Relaxed crystal structures

Mo5P3 (P63/mcm), relaxed in r2SCAN+rVV10:
{"group": "P6_3/mcm", "cell": {"a": 7.074, "c": 5.089}, "sites": [["Mo", "4d", "1/3", "2/3", 0], ["Mo", "6g", 0.2418, 0, 0.25], ["P", "6g", 0.6135, 0, 0.25]]}

Mo5P3 (Amm2), relaxed in r2SCAN+rVV10:
{"group": "Amm2", "cell": {"a": 3.189, "b": 3.179, "c": 23.196}, "sites": [["Mo", "2a", 0, 0, 0], ["P", "2b", 0.5, 0, 0.54], ["Mo", "2a", 0, 0, 0.6198], ["P", "2b", 0.5, 0, 0.1609], ["Mo", "2a", 0, 0, 0.2406], ["P", "2b", 0.5, 0, 0.7836], ["Mo", "2a", 0, 0, 0.8622], ["Mo", "2b", 0.5, 0, 0.425]]}

Mo5P3 (I4/mcm), relaxed in r2SCAN+rVV10:
{"group": "I4/mcm", "cell": {"a": 9.286, "c": 5.128}, "sites": [["Mo", "4b", 0, 0.5, 0.25], ["Mo", "16k", 0.074, 0.2162, 0], ["P", "4a", 0, 0, 0.25], ["P", "8h", 0.1653, 0.6653, 0]]}

Mo5P3 (Pmm2), relaxed in r2SCAN+rVV10:
{"group": "Pmm2", "cell": {"a": 3.173, "b": 3.197, "c": 115.371}, "sites": [["Mo", "1a", 0, 0, 0], ["Mo", "1b", 0, 0.5, 0.0243], ["Mo", "1a", 0, 0, 0.0486], ["Mo", "1b", 0, 0.5, 0.0729], ["Mo", "1a", 0, 0, 0.0973], ["Mo", "1b", 0, 0.5, 0.1216], ["Mo", "1a", 0, 0, 0.1459], ["Mo", "1b", 0, 0.5, 0.1702], ["Mo", "1a", 0, 0, 0.1945], ["Mo", "1b", 0, 0.5, 0.2188], ["Mo", "1a", 0, 0, 0.2431], ["Mo", "1b", 0, 0.5, 0.2674], ["Mo", "1a", 0, 0, 0.2917], ["Mo", "1b", 0, 0.5, 0.316], ["Mo", "1a", 0, 0, 0.3403], ["Mo", "1b", 0, 0.5, 0.3646], ["Mo", "1a", 0, 0, 0.3889], ["Mo", "1b", 0, 0.5, 0.4132], ["Mo", "1a", 0, 0, 0.4375], ["Mo", "1b", 0, 0.5, 0.4618], ["Mo", "1a", 0, 0, 0.4861], ["Mo", "1b", 0, 0.5, 0.5104], ["Mo", "1a", 0, 0, 0.5347], ["Mo", "1b", 0, 0.5, 0.559], ["Mo", "1a", 0, 0, 0.5833], ["Mo", "1b", 0, 0.5, 0.6076], ["Mo", "1a", 0, 0, 0.6319], ["Mo", "1b", 0, 0.5, 0.6562], ["Mo", "1a", 0, 0, 0.6805], ["Mo", "1b", 0, 0.5, 0.7048], ["Mo", "1a", 0, 0, 0.7291], ["P", "1d", 0.5, 0.5, 0.0082], ["P", "1c", 0.5, 0, 0.0325], ["P", "1d", 0.5, 0.5, 0.0568], ["P", "1c", 0.5, 0, 0.0811], ["P", "1d", 0.5, 0.5, 0.1054], ["P", "1c", 0.5, 0, 0.1297], ["P", "1d", 0.5, 0.5, 0.154], ["P", "1c", 0.5, 0, 0.1783], ["P", "1d", 0.5, 0.5, 0.2026], ["P", "1c", 0.5, 0, 0.2269], ["P", "1d", 0.5, 0.5, 0.2513], ["P", "1c", 0.5, 0, 0.2756], ["P", "1d", 0.5, 0.5, 0.2999], ["P", "1c", 0.5, 0, 0.3242], ["P", "1d", 0.5, 0.5, 0.3485], ["P", "1c", 0.5, 0, 0.3728], ["P", "1d", 0.5, 0.5, 0.3971], ["P", "1c", 0.5, 0, 0.4214], ["P", "1d", 0.5, 0.5, 0.4457], ["P", "1c", 0.5, 0, 0.47], ["P", "1d", 0.5, 0.5, 0.4943], ["P", "1c", 0.5, 0, 0.5186], ["P", "1d", 0.5, 0.5, 0.5429], ["P", "1c", 0.5, 0, 0.5672], ["P", "1d", 0.5, 0.5, 0.5915], ["P", "1c", 0.5, 0, 0.6158], ["P", "1d", 0.5, 0.5, 0.6401], ["P", "1c", 0.5, 0, 0.6644], ["P", "1d", 0.5, 0.5, 0.6887], ["P", "1c", 0.5, 0, 0.7133], ["Mo", "1d", 0.5, 0.5, 0.7423], ["Mo", "1a", 0, 0, 0.7559], ["Mo", "1d", 0.5, 0.5, 0.7691], ["Mo", "1a", 0, 0, 0.7829], ["Mo", "1d", 0.5, 0.5, 0.7963], ["Mo", "1a", 0, 0, 0.8099], ["Mo", "1d", 0.5, 0.5, 0.8234], ["Mo", "1a", 0, 0, 0.8369], ["Mo", "1d", 0.5, 0.5, 0.8504], ["Mo", "1a", 0, 0, 0.8639], ["Mo", "1d", 0.5, 0.5, 0.8774], ["Mo", "1a", 0, 0, 0.891], ["Mo", "1d", 0.5, 0.5, 0.9045], ["Mo", "1a", 0, 0, 0.918], ["Mo", "1d", 0.5, 0.5, 0.9315], ["Mo", "1a", 0, 0, 0.9451], ["Mo", "1d", 0.5, 0.5, 0.9585], ["Mo", "1a", 0, 0, 0.9722], ["Mo", "1d", 0.5, 0.5, 0.9849]]}

Mo5P3 (P63/m), relaxed in r2SCAN+rVV10:
{"group": "P6_3/m", "cell": {"a": 12.827, "c": 3.236}, "sites": [["Mo", "2d", "2/3", "1/3", 0.25], ["Mo", "6h", 0.1826, 1.0045, 0.25], ["Mo", "6h", 0.3975, 0.2675, 0.25], ["Mo", "6h", 0.4538, 0.0663, 0.25], ["P", "6h", 0.3378, 0.1063, 0.75], ["P", "6h", 0.6158, 0.1704, 0.75]]}

Mo20P13 (P-6), no spin, relaxed in r2SCAN+rVV10:
{"group": "P-6", "cell": {"a": 12.901, "c": 3.241}, "sites": [["Mo", "1e", "2/3", "1/3", 0], ["Mo", "1d", "1/3", "2/3", 0.5], ["Mo", "3j", 0.1897, 0.0045, 0], ["Mo", "3j", 0.3995, 0.2678, 0], ["Mo", "3j", 0.4603, 0.0668, 0], ["Mo", "3k", 0.8125, 0.9937, 0.5], ["Mo", "3k", 0.6001, 0.7296, 0.5], ["Mo", "3k", 0.5483, 0.9331, 0.5], ["P", "3k", 0.3424, 0.1073, 0.5], ["P", "3k", 0.618, 0.1724, 0.5], ["P", "3j", 0.6607, 0.8906, 0], ["P", "3j", 0.3865, 0.8299, 0], ["P", "1a", 0, 0, 0]]}

Mo5P3 (Amm2), relaxed in r2SCAN+rVV10:
{"group": "Amm2", "cell": {"a": 3.196, "b": 7.161, "c": 10.355}, "sites": [["Mo", "2b", 0.5, 0, 0], ["Mo", "2a", 0, 0, 0.2432], ["Mo", "2a", 0, 0, 0.7779], ["Mo", "4d", 0, 0.2891, 0.0065], ["P", "4e", 0.5, 0.2682, 0.1859], ["P", "2b", 0.5, 0, 0.4152]]}

Mo5P3 (Pmmn), relaxed in r2SCAN+rVV10:
{"group": "Pmmn", "origin": 2, "cell": {"a": 3.177, "b": 3.162, "c": 23.343}, "sites": [["Mo", "2a", 0.25, 0.25, 0.0413], ["P", "2a", 0.25, 0.25, 0.9195], ["Mo", "2b", 0.25, 0.75, 0.1605], ["P", "2b", 0.25, 0.75, 0.7984], ["Mo", "2a", 0.25, 0.25, 0.2808], ["P", "2a", 0.25, 0.25, 0.6763], ["Mo", "2b", 0.25, 0.75, 0.4019], ["Mo", "2b", 0.25, 0.75, 0.5337]]}

Mo5P3 (Pnma), relaxed in r2SCAN+rVV10:
{"group": "Pnma", "cell": {"a": 9.661, "b": 7.59, "c": 6.197}, "sites": [["Mo", "8d", 0.0935, 0.0389, 0.1813], ["Mo", "4c", 0.2555, 0.25, 0.8139], ["Mo", "4c", 0.3188, 0.25, 0.337], ["Mo", "4c", 0.0323, 0.25, 0.5325], ["P", "8d", 0.3353, 0.0122, 0.071], ["P", "4c", 0.5047, 0.25, 0.588]]}

Mo5P3 (P21/m), relaxed in r2SCAN+rVV10:
{"group": "P2_1/m", "cell": {"a": 8.915, "b": 3.158, "c": 8.49, "beta": 105.24}, "sites": [["Mo", "2e", 0.1214, 0.25, 0.0209], ["Mo", "2e", 0.3886, 0.75, 0.0738], ["Mo", "2e", 0.1106, 0.75, 0.7323], ["Mo", "2e", 0.1702, 0.75, 0.2819], ["Mo", "2e", 0.6106, 0.75, 0.4232], ["P", "2e", 0.3291, 0.25, 0.8446], ["P", "2e", 0.3997, 0.25, 0.2958], ["P", "2e", 0.8852, 0.75, 0.5008]]}

Mo5P3 (Pm), relaxed in r2SCAN+rVV10:
{"group": "Pm", "cell": {"a": 12.896, "b": 3.221, "c": 12.774, "beta": 120.24}, "sites": [["Mo", "1a", 0.6667, 0, 0.3333], ["Mo", "1a", 0.1934, 0, 0.0275], ["Mo", "1a", 1.0033, 0, 0.2089], ["Mo", "1a", 0.8199, 0, 0.8296], ["Mo", "1a", 0.4051, 0, 0.2848], ["Mo", "1a", 0.7166, 0, 0.1553], ["Mo", "1a", 0.8761, 0, 0.6177], ["Mo", "1a", 0.4977, 0, 0.1052], ["Mo", "1a", 0.9375, 0, 0.4112], ["Mo", "1a", 0.6114, 0, 0.5556], ["Mo", "1b", 0.3397, 0.5, 0.6878], ["Mo", "1b", 0.8185, 0.5, 1.0153], ["Mo", "1b", 0.011, 0.5, 0.8388], ["Mo", "1b", 0.188, 0.5, 0.2066], ["Mo", "1b", 0.6071, 0.5, 0.7488], ["Mo", "1b", 0.2836, 0.5, 0.8985], ["Mo", "1b", 0.1324, 0.5, 0.4198], ["Mo", "1b", 0.5537, 0.5, 0.9553], ["Mo", "1b", 0.0732, 0.5, 0.6363], ["Mo", "1b", 0.3916, 0.5, 0.4716], ["P", "1b", 0.3599, 0.5, 0.1235], ["P", "1b", 0.8823, 0.5, 0.2442], ["P", "1b", 0.7704, 0.5, 0.6726], ["P", "1b", 0.8252, 0.5, 0.4542], ["P", "1b", 0.5632, 0.5, 0.3932], ["P", "1a", 0.6672, 0, 0.9137], ["P", "1a", 0.1205, 0, 0.7953], ["P", "1a", 0.2357, 0, 0.3614], ["P", "1a", 0.3935, 0, 0.8525], ["P", "1a", 0.1767, 0, 0.579], ["P", "1a", 0.4497, 0, 0.6338], ["P", "1a", 0.005, 0, 0.0217]]}

Mo10P7 (P-6), no spin, relaxed in r2SCAN+rVV10:
{"group": "P-6", "cell": {"a": 16.189, "c": 3.198}, "sites": [["Mo", "3j", 0.1442, -0.0097, 0], ["Mo", "3j", 0.373, 0.0388, 0], ["Mo", "3j", 0.3111, 0.1881, 0], ["Mo", "3j", 0.5312, 0.2526, 0], ["Mo", "3j", 0.5687, 0.0716, 0], ["Mo", "3k", 0.8659, 1.0144, 0.5], ["Mo", "3k", 0.6588, 0.9681, 0.5], ["Mo", "3k", 0.6666, 0.783, 0.5], ["Mo", "3k", 0.4651, 0.7615, 0.5], ["Mo", "3k", 0.4126, 0.9182, 0.5], ["P", "3k", 0.2715, 0.0621, 0.5], ["P", "3k", 0.4964, 0.1263, 0.5], ["P", "3k", 0.4394, 0.2944, 0.5], ["P", "1f", "2/3", "1/3", 0.5], ["P", "3j", 0.735, 0.9195, 0], ["P", "3j", 0.52, 0.8971, 0], ["P", "3j", 0.5423, 0.7107, 0], ["P", "1c", "1/3", "2/3", 0], ["P", "1a", 0, 0, 0]]}

Mo5P3 (P21/m), no spin, relaxed in r2SCAN+rVV10:
{"group": "P2_1/m", "cell": {"a": 6.344, "b": 3.177, "c": 23.291, "beta": 90.05}, "sites": [["Mo", "2e", 0.1116, 0.25, 0.0424], ["Mo", "2e", 0.635, 0.25, 0.0404], ["P", "2e", 0.3755, 0.75, 0.0771], ["P", "2e", 0.8717, 0.75, 0.0827], ["Mo", "2e", 0.3747, 0.25, 0.1583], ["Mo", "2e", 0.8734, 0.25, 0.1616], ["P", "2e", 0.1274, 0.75, 0.2009], ["P", "2e", 0.6209, 0.75, 0.2013], ["Mo", "2e", 0.1251, 0.25, 0.2805], ["Mo", "2e", 0.6232, 0.25, 0.2808], ["P", "2e", 0.3741, 0.75, 0.3236], ["P", "2e", 0.8745, 0.75, 0.3232], ["Mo", "2e", 0.3746, 0.25, 0.402], ["Mo", "2e", 0.8749, 0.25, 0.4016], ["Mo", "2e", 0.1249, 0.75, 0.4663], ["Mo", "2e", 0.6248, 0.75, 0.4662]]}

Mo5P3 (P21/m), relaxed in r2SCAN+rVV10:
{"group": "P2_1/m", "cell": {"a": 6.531, "b": 3.203, "c": 22.007, "beta": 95.5}, "sites": [["Mo", "2e", -0.0017, 0.25, 0.0501], ["Mo", "2e", 0.0101, 0.25, 0.5516], ["Mo", "2e", 0.2355, 0.25, 0.3584], ["Mo", "2e", 0.3984, 0.25, 0.6565], ["Mo", "2e", 0.4139, 0.25, 0.2385], ["Mo", "2e", 0.6321, 0.25, 0.4558], ["Mo", "2e", 0.6347, 0.25, 0.9529], ["Mo", "2e", 0.6889, 0.25, 0.131], ["Mo", "2e", 0.8728, 0.25, 0.2618], ["Mo", "2e", 0.9349, 0.25, 0.8388], ["P", "2e", 0.2709, 0.25, 0.9584], ["P", "2e", 0.3137, 0.25, 0.1296], ["P", "2e", 0.3375, 0.25, 0.7909], ["P", "2e", 0.6432, 0.25, 0.5641], ["P", "2e", 0.8305, 0.25, 0.7257], ["P", "2e", 0.8723, 0.25, 0.3702]]}
